Relaxed surfaces of IrBiSe (Pbca)

Miller indices refer to the conventional cell with roughly a = 6.3 Å, b = 6.5 Å, c = 12.6 Å. A slab's termination, or an adsorbate's site, needn't be the most stable one. Unless it was free, the lattice is the bulk crystal's, which may come from another functional.

A (001) slab (8 Bi, 8 Ir and 8 Se atoms), relaxed in RPBE:
24
Lattice="6.4287 0 0 0 6.555 0 0 0 25.6817" pbc="T T F"
Se 5.557 1.032 7.262
Se 4.086 4.309 7.262
Ir 3.429 2.041 8.082
Ir 6.214 5.318 8.082
Bi 0.837 2.836 8.652
Bi 2.378 6.114 8.652
Bi 4.044 2.977 10.511
Bi 5.599 6.254 10.511
Ir 0.113 2.139 11.275
Ir 3.102 5.416 11.275
Se 2.401 1.205 11.978
Se 0.814 4.482 11.978
Se 5.615 2.073 13.704
Se 4.028 5.35 13.704
Ir 3.327 1.139 14.407
Ir 6.316 4.416 14.407
Bi 0.83 0.301 15.171
Bi 2.384 3.578 15.171
Bi 4.051 0.441 17.03
Bi 5.592 3.719 17.03
Ir 0.215 1.237 17.6
Ir 3 4.514 17.6
Se 2.342 2.246 18.419
Se 0.872 5.523 18.419

A (001) slab with H added as an adsorbate (8 Bi, 1 H, 8 Ir and 8 Se atoms), relaxed in RPBE with the first 16 atoms held:
25
Lattice="6.4287 0 0 0 6.555 0 0 0 25.6817" pbc="T T F"
Se 5.557 1.032 6.012
Se 4.086 4.309 6.012
Ir 3.429 2.041 6.832
Ir 6.214 5.318 6.832
Bi 0.837 2.836 7.402
Bi 2.378 6.114 7.402
Bi 4.044 2.977 9.261
Bi 5.599 6.254 9.261
Ir 0.113 2.139 10.025
Ir 3.102 5.416 10.025
Se 2.401 1.205 10.728
Se 0.814 4.482 10.728
Se 5.615 2.073 12.454
Se 4.028 5.35 12.454
Ir 3.327 1.139 13.157
Ir 6.316 4.416 13.157
Bi 2.37 3.576 13.915
Bi 0.804 0.306 13.971
Bi 3.99 0.491 15.825
Bi 5.56 3.788 15.805
Ir 2.919 4.552 16.346
Ir 0.124 1.329 16.494
Se 2.293 2.309 17.203
Se 0.816 5.567 17.26
H 5.893 1.603 17.928

A (001) slab with H added as an adsorbate (8 Bi, 1 H, 8 Ir and 8 Se atoms), relaxed in RPBE with the first 16 atoms held:
25
Lattice="6.4287 0 0 0 6.555 0 0 0 25.6817" pbc="T T F"
Se 5.557 1.032 6.012
Se 4.086 4.309 6.012
Ir 3.429 2.041 6.832
Ir 6.214 5.318 6.832
Bi 0.837 2.836 7.402
Bi 2.378 6.114 7.402
Bi 4.044 2.977 9.261
Bi 5.599 6.254 9.261
Ir 0.113 2.139 10.025
Ir 3.102 5.416 10.025
Se 2.401 1.205 10.728
Se 0.814 4.482 10.728
Se 5.615 2.073 12.454
Se 4.028 5.35 12.454
Ir 3.327 1.139 13.157
Ir 6.316 4.416 13.157
Bi 0.836 0.294 13.976
Bi 2.408 3.592 13.95
H 3.964 1.122 14.644
Bi 5.661 3.595 15.801
Ir 0.309 1.125 16.505
Ir 3.08 4.358 16.492
Bi 4.228 0.2 16.557
Se 2.366 2.162 17.311
Se 0.92 5.357 17.283

A (001) slab with H added as an adsorbate (8 Bi, 1 H, 8 Ir and 8 Se atoms), relaxed in RPBE with the first 16 atoms held:
25
Lattice="6.4287 0 0 0 6.555 0 0 0 25.6817" pbc="T T F"
Se 5.557 1.032 6.012
Se 4.086 4.309 6.012
Ir 3.429 2.041 6.832
Ir 6.214 5.318 6.832
Bi 0.837 2.836 7.402
Bi 2.378 6.114 7.402
Bi 4.044 2.977 9.261
Bi 5.599 6.254 9.261
Ir 0.113 2.139 10.025
Ir 3.102 5.416 10.025
Se 2.401 1.205 10.728
Se 0.814 4.482 10.728
Se 5.615 2.073 12.454
Se 4.028 5.35 12.454
Ir 3.327 1.139 13.157
Ir 6.316 4.416 13.157
Bi 0.801 0.334 13.925
Bi 2.368 3.547 13.858
H 2.679 5.577 15.14
Bi 4.112 0.625 15.847
Bi 5.629 3.821 15.793
Ir 2.99 4.618 16.35
Ir 0.259 1.324 16.407
Se 2.355 2.356 17.252
Se 0.852 5.611 17.256

A (001) slab with H added as an adsorbate (8 Bi, 1 H, 8 Ir and 8 Se atoms), relaxed in RPBE with the first 16 atoms held:
25
Lattice="6.4287 0 0 0 6.555 0 0 0 25.6817" pbc="T T F"
Se 5.557 1.032 6.012
Se 4.086 4.309 6.012
Ir 3.429 2.041 6.832
Ir 6.214 5.318 6.832
Bi 0.837 2.836 7.402
Bi 2.378 6.114 7.402
Bi 4.044 2.977 9.261
Bi 5.599 6.254 9.261
Ir 0.113 2.139 10.025
Ir 3.102 5.416 10.025
Se 2.401 1.205 10.728
Se 0.814 4.482 10.728
Se 5.615 2.073 12.454
Se 4.028 5.35 12.454
Ir 3.327 1.139 13.157
Ir 6.316 4.416 13.157
Bi 0.829 0.309 13.909
Bi 2.387 3.607 13.891
Bi 4.106 0.333 15.704
Bi 5.607 3.676 15.787
Ir 0.156 1.168 16.407
Ir 3.028 4.51 16.404
Se 2.335 2.193 17.056
Se 0.862 5.461 17.232
H 2.542 2.002 18.537
